Relaxed surfaces of AgBi3 (R-3m)

Miller indices refer to the conventional cell with roughly a = 4.3 Å, c = 21.0 Å. A slab's termination, or an adsorbate's site, needn't be the most stable one. Unless it was free, the lattice is the bulk crystal's, which may come from another functional.

A (10-14) slab (3 Ag and 9 Bi atoms), relaxed in r2SCAN with the first 7 atoms held:
12
Lattice="4.4564 0 0 0 8.6247 0 0 0 20.9594" pbc="T T F"
Bi 0 4.251 5.998
Ag 2.228 6.153 6.106
Bi 2.228 1.957 6.257
Bi 0 8.07 6.417
Bi 2.228 6.674 9.077
Ag 0 0 9.23
Bi 0 4.312 9.23
Bi 2.228 1.986 9.31
Bi 0 0.525 12.032
Bi 2.228 6.656 12.203
Ag 2.228 2.444 12.325
Bi 0 4.34 12.459

A (10-14) slab with O2H added as an adsorbate (6 Ag, 18 Bi, 1 H and 2 O atoms), relaxed in r2SCAN with the first 14 atoms held:
27
Lattice="-8.9129 0 0 -4.4564 -8.6247 0 0 0 20.9594" pbc="T T F"
Bi -8.913 -4.373 5.998
Bi -4.456 -4.373 5.998
Ag -6.685 -2.472 6.106
Ag -2.228 -2.472 6.106
Bi -11.141 -6.668 6.257
Bi -6.685 -6.668 6.257
Bi -8.913 -0.555 6.417
Bi -4.456 -0.555 6.417
Bi -6.685 -1.951 9.077
Bi -2.228 -1.951 9.077
Bi -8.913 -4.312 9.23
Bi -4.456 -4.312 9.23
Ag -4.456 0 9.23
Ag 0 0 9.23
Bi -11.152 -6.665 9.294
Bi -6.675 -6.659 9.32
Bi -4.542 -8.289 12.037
Bi -9.019 -8.319 12.053
Bi -6.7 -2.1 12.227
Bi -2.303 -2.075 12.267
Ag -11.22 -6.361 12.363
Ag -6.751 -6.349 12.412
Bi -4.498 -4.415 12.452
Bi -9.032 -4.429 12.641
O -8.712 -4.712 14.782
O -7.569 -5.599 14.895
H -6.889 -4.988 15.216

A (10-14) slab with O2H added as an adsorbate (6 Ag, 18 Bi, 1 H and 2 O atoms), relaxed in r2SCAN with the first 14 atoms held:
27
Lattice="-8.9129 0 0 -4.4564 -8.6247 0 0 0 20.9594" pbc="T T F"
Bi -8.913 -4.373 5.998
Bi -4.456 -4.373 5.998
Ag -6.685 -2.472 6.106
Ag -2.228 -2.472 6.106
Bi -11.141 -6.668 6.257
Bi -6.685 -6.668 6.257
Bi -8.913 -0.555 6.417
Bi -4.456 -0.555 6.417
Bi -6.685 -1.951 9.077
Bi -2.228 -1.951 9.077
Bi -8.913 -4.312 9.23
Bi -4.456 -4.312 9.23
Ag -4.456 0 9.23
Ag 0 0 9.23
Bi -11.144 -6.634 9.29
Bi -6.72 -6.667 9.369
Bi -4.341 -7.766 11.911
Bi -9.784 -7.818 11.971
Ag -5.654 -5.144 11.992
Bi -1.741 -2.417 12.233
Bi -6.666 -2.228 12.233
Ag -11.619 -5.348 12.262
Bi -8.661 -4.916 12.565
O -1.307 -0.187 13.351
H -7.32 -7.741 13.613
Bi -4.201 -3.285 13.712
O -6.583 -7.979 14.203

A (10-14) slab with O2H added as an adsorbate (6 Ag, 18 Bi, 1 H and 2 O atoms), relaxed in r2SCAN with the first 14 atoms held:
27
Lattice="-8.9129 0 0 -4.4564 -8.6247 0 0 0 20.9594" pbc="T T F"
Bi -8.913 -4.373 5.998
Bi -4.456 -4.373 5.998
Ag -6.685 -2.472 6.106
Ag -2.228 -2.472 6.106
Bi -11.141 -6.668 6.257
Bi -6.685 -6.668 6.257
Bi -8.913 -0.555 6.417
Bi -4.456 -0.555 6.417
Bi -6.685 -1.951 9.077
Bi -2.228 -1.951 9.077
Bi -8.913 -4.312 9.23
Bi -4.456 -4.312 9.23
Ag -4.456 0 9.23
Ag 0 0 9.23
Bi -6.685 -6.652 9.28
Bi -11.136 -6.655 9.354
Bi -8.937 -8.339 12.028
Bi -4.595 -8.335 12.035
Bi -2.239 -2.188 12.22
Bi -6.863 -2 12.306
Ag -6.744 -6.385 12.354
Bi -8.93 -4.465 12.43
Ag -11.105 -6.525 12.546
Bi -4.712 -4.325 12.459
O -3.581 -5.494 14.085
O -2.817 -4.608 14.954
H -3.324 -4.698 15.772

A (10-14) slab (6 Ag and 18 Bi atoms), relaxed in r2SCAN with the first 14 atoms held:
24
Lattice="-8.9129 0 0 -4.4564 -8.6247 0 0 0 20.9594" pbc="T T F"
Bi -8.913 -4.373 5.998
Bi -4.456 -4.373 5.998
Ag -6.685 -2.472 6.106
Ag -2.228 -2.472 6.106
Bi -11.141 -6.668 6.257
Bi -6.685 -6.668 6.257
Bi -8.913 -0.555 6.417
Bi -4.456 -0.555 6.417
Bi -6.685 -1.951 9.077
Bi -2.228 -1.951 9.077
Bi -8.913 -4.312 9.23
Bi -4.456 -4.312 9.23
Ag -4.456 0 9.23
Ag 0 0 9.23
Bi -11.146 -6.615 9.294
Bi -6.734 -6.683 9.385
Bi -4.365 -8.008 11.963
Bi -9.851 -7.818 11.984
Ag -5.655 -5.297 11.956
Ag -11.693 -5.463 12.214
Bi -6.63 -2.262 12.224
Bi -1.761 -2.311 12.206
Bi -8.739 -4.768 12.504
Bi -4.191 -3.398 13.65
